Relaxed surfaces of GaSnO2 (R-3m)

Miller indices refer to the conventional cell with roughly a = 3.1 Å, c = 19.9 Å. A slab's termination, or an adsorbate's site, needn't be the most stable one. Unless it was free, the lattice is the bulk crystal's, which may come from another functional.

A (01-12) slab with CO2H added as an adsorbate (CGa6HO14Sn6), relaxed in RPBE with the first 14 atoms held:
28
Lattice="6.237 0 0 0 6.9824 0 0 0 20.7137" pbc="T T F"
O 0 0.445 6
O 3.118 0.445 6
Sn 0 2.638 6.262
Sn 3.118 2.638 6.262
Ga 1.559 6.397 6.696
Ga 4.678 6.397 6.696
O 0 5.111 7.114
O 3.118 5.111 7.114
O 1.559 6.832 8.613
O 4.678 6.832 8.613
Sn 1.559 2.098 9.107
Sn 4.678 2.098 9.107
Ga 0 5.59 9.107
Ga 3.118 5.59 9.107
O 4.708 4.445 9.727
O 1.545 4.434 9.789
O 3.089 6.29 11.108
O 6.224 6.102 11.302
Ga 4.581 5.102 11.547
Ga 1.719 4.972 11.655
Sn 0.077 1.328 11.846
Sn 3.221 1.722 11.929
O 3.307 3.987 12.36
O 0.461 3.971 12.832
C 0.516 4.023 14.165
O 1.11 5.195 14.589
O 0.085 3.176 14.927
H 1.136 5.149 15.563

A (01-12) slab with CO2H added as an adsorbate (CGa6HO14Sn6), relaxed in RPBE with the first 14 atoms held:
28
Lattice="6.237 0 0 0 6.9824 0 0 0 20.7137" pbc="T T F"
O 0 0.445 6
O 3.118 0.445 6
Sn 0 2.638 6.262
Sn 3.118 2.638 6.262
Ga 1.559 6.397 6.696
Ga 4.678 6.397 6.696
O 0 5.111 7.114
O 3.118 5.111 7.114
O 1.559 6.832 8.613
O 4.678 6.832 8.613
Sn 1.559 2.098 9.107
Sn 4.678 2.098 9.107
Ga 0 5.59 9.107
Ga 3.118 5.59 9.107
O 1.523 4.443 9.771
O 4.715 4.439 9.768
O 3.122 6.287 11.112
O 6.235 6.146 11.207
Ga 1.693 5.09 11.639
Ga 4.544 5.075 11.633
Sn 6.234 1.367 11.712
Sn 3.115 1.714 11.936
O 3.112 3.873 12.165
O 5.107 5.128 13.593
O 1.17 5.214 13.608
C 0.02 5.238 14.139
O 0.029 5.385 15.493
H 5.332 5.375 15.773

A (01-12) slab with N added as an adsorbate (Ga6NO12Sn6), relaxed in RPBE with the first 14 atoms held:
25
Lattice="6.237 0 0 0 6.9824 0 0 0 20.7137" pbc="T T F"
O 0 0.445 6
O 3.118 0.445 6
Sn 0 2.638 6.262
Sn 3.118 2.638 6.262
Ga 1.559 6.397 6.696
Ga 4.678 6.397 6.696
O 0 5.111 7.114
O 3.118 5.111 7.114
O 1.559 6.832 8.613
O 4.678 6.832 8.613
Sn 1.559 2.098 9.107
Sn 4.678 2.098 9.107
Ga 0 5.59 9.107
Ga 3.118 5.59 9.107
O 1.571 4.301 9.574
O 4.656 4.347 9.592
O 0.017 5.988 11.059
O 3.078 6.086 11.082
Ga 1.534 4.778 11.508
Ga 4.665 4.849 11.536
Sn 3.071 1.576 11.904
O 3.094 3.751 12.178
O 6.203 3.763 12.306
Sn 0.083 1.783 13.052
N 4.512 0.934 13.157

A (01-12) slab with N added as an adsorbate (Ga6NO12Sn6), relaxed in RPBE with the first 14 atoms held:
25
Lattice="6.237 0 0 0 6.9824 0 0 0 20.7137" pbc="T T F"
O 0 0.445 6
O 3.118 0.445 6
Sn 0 2.638 6.262
Sn 3.118 2.638 6.262
Ga 1.559 6.397 6.696
Ga 4.678 6.397 6.696
O 0 5.111 7.114
O 3.118 5.111 7.114
O 1.559 6.832 8.613
O 4.678 6.832 8.613
Sn 1.559 2.098 9.107
Sn 4.678 2.098 9.107
Ga 0 5.59 9.107
Ga 3.118 5.59 9.107
O 1.518 4.376 9.663
O 4.719 4.376 9.663
O 0 6.645 10.913
O 3.118 6.018 11.088
Ga 1.55 4.467 11.663
Ga 4.687 4.467 11.663
Sn 3.118 1.074 11.813
O 0 3.123 11.949
N 0 5.675 12.028
O 3.118 3.596 12.283
Sn 0 1.124 12.627

A (01-12) slab with N added as an adsorbate (Ga6NO12Sn6), relaxed in RPBE with the first 14 atoms held:
25
Lattice="6.237 0 0 0 6.9824 0 0 0 20.7137" pbc="T T F"
O 0 0.445 6
O 3.118 0.445 6
Sn 0 2.638 6.262
Sn 3.118 2.638 6.262
Ga 1.559 6.397 6.696
Ga 4.678 6.397 6.696
O 0 5.111 7.114
O 3.118 5.111 7.114
O 1.559 6.832 8.613
O 4.678 6.832 8.613
Sn 1.559 2.098 9.107
Sn 4.678 2.098 9.107
Ga 0 5.59 9.107
Ga 3.118 5.59 9.107
O 1.511 4.376 9.669
O 4.642 4.361 9.651
O 2.955 6.143 11.076
O 6.073 6.281 11.062
O 5.266 2.173 11.179
Ga 4.74 4.009 11.582
Ga 1.788 4.72 11.596
N 6.213 5.18 12.132
Sn 2.689 1.051 12.168
O 3.072 3.608 12.361
Sn 5.773 0.651 12.729

A (01-12) slab with N added as an adsorbate (Ga6NO12Sn6), relaxed in RPBE with the first 14 atoms held:
25
Lattice="6.237 0 0 0 6.9824 0 0 0 20.7137" pbc="T T F"
O 0 0.445 6
O 3.118 0.445 6
Sn 0 2.638 6.262
Sn 3.118 2.638 6.262
Ga 1.559 6.397 6.696
Ga 4.678 6.397 6.696
O 0 5.111 7.114
O 3.118 5.111 7.114
O 1.559 6.832 8.613
O 4.678 6.832 8.613
Sn 1.559 2.098 9.107
Sn 4.678 2.098 9.107
Ga 0 5.59 9.107
Ga 3.118 5.59 9.107
O 1.559 4.293 9.562
O 4.678 4.307 9.559
N 1.559 1.637 11.059
O 3.125 5.964 11.078
O 6.23 5.964 11.078
Ga 1.559 4.699 11.514
Ga 4.678 4.776 11.526
Sn 3.168 1.62 12.349
Sn 6.188 1.62 12.349
O 3.159 3.76 12.34
O 6.197 3.76 12.34

A (01-12) slab with C added as an adsorbate (CGa6O12Sn6), relaxed in RPBE with the first 14 atoms held:
25
Lattice="6.237 0 0 0 6.9824 0 0 0 20.7137" pbc="T T F"
O 0 0.445 6
O 3.118 0.445 6
Sn 0 2.638 6.262
Sn 3.118 2.638 6.262
Ga 1.559 6.397 6.696
Ga 4.678 6.397 6.696
O 0 5.111 7.114
O 3.118 5.111 7.114
O 1.559 6.832 8.613
O 4.678 6.832 8.613
Sn 1.559 2.098 9.107
Sn 4.678 2.098 9.107
Ga 0 5.59 9.107
Ga 3.118 5.59 9.107
O 1.523 4.426 9.757
O 4.751 4.394 9.75
O 3.139 6.162 11.042
O 6.043 6.441 11.112
Ga 4.489 4.917 11.604
Ga 1.818 4.855 11.678
Sn 3.368 1.528 11.85
O 3.18 3.711 12.282
C 0.348 5.93 12.404
Sn 0.352 1.24 12.475
O 5.602 5.242 13.065

A (01-12) slab with C added as an adsorbate (CGa6O12Sn6), relaxed in RPBE with the first 14 atoms held:
25
Lattice="6.237 0 0 0 6.9824 0 0 0 20.7137" pbc="T T F"
O 0 0.445 6
O 3.118 0.445 6
Sn 0 2.638 6.262
Sn 3.118 2.638 6.262
Ga 1.559 6.397 6.696
Ga 4.678 6.397 6.696
O 0 5.111 7.114
O 3.118 5.111 7.114
O 1.559 6.832 8.613
O 4.678 6.832 8.613
Sn 1.559 2.098 9.107
Sn 4.678 2.098 9.107
Ga 0 5.59 9.107
Ga 3.118 5.59 9.107
O 1.619 4.446 9.802
O 4.628 4.504 9.804
O 0.002 6.254 11.072
Ga 1.426 5.054 11.631
Ga 4.805 5.092 11.679
O 3.03 6.104 11.721
Sn 2.235 1.198 11.891
C 4.091 2.366 12.37
O 3.63 3.584 12.369
O 0.135 4.231 12.724
Sn 6.079 2.239 13.541

A (01-12) slab with C added as an adsorbate (CGa6O12Sn6), relaxed in RPBE with the first 14 atoms held:
25
Lattice="6.237 0 0 0 6.9824 0 0 0 20.7137" pbc="T T F"
O 0 0.445 6
O 3.118 0.445 6
Sn 0 2.638 6.262
Sn 3.118 2.638 6.262
Ga 1.559 6.397 6.696
Ga 4.678 6.397 6.696
O 0 5.111 7.114
O 3.118 5.111 7.114
O 1.559 6.832 8.613
O 4.678 6.832 8.613
Sn 1.559 2.098 9.107
Sn 4.678 2.098 9.107
Ga 0 5.59 9.107
Ga 3.118 5.59 9.107
O 1.523 4.369 9.698
O 4.714 4.369 9.698
O 0 6.277 11.001
O 3.118 6.057 11.131
Ga 1.663 4.81 11.628
Ga 4.574 4.81 11.628
Sn 0 1.237 11.698
Sn 3.118 1.515 12.032
O 3.118 3.631 12.223
C 0 4.447 12.874
O 0 4.354 14.073
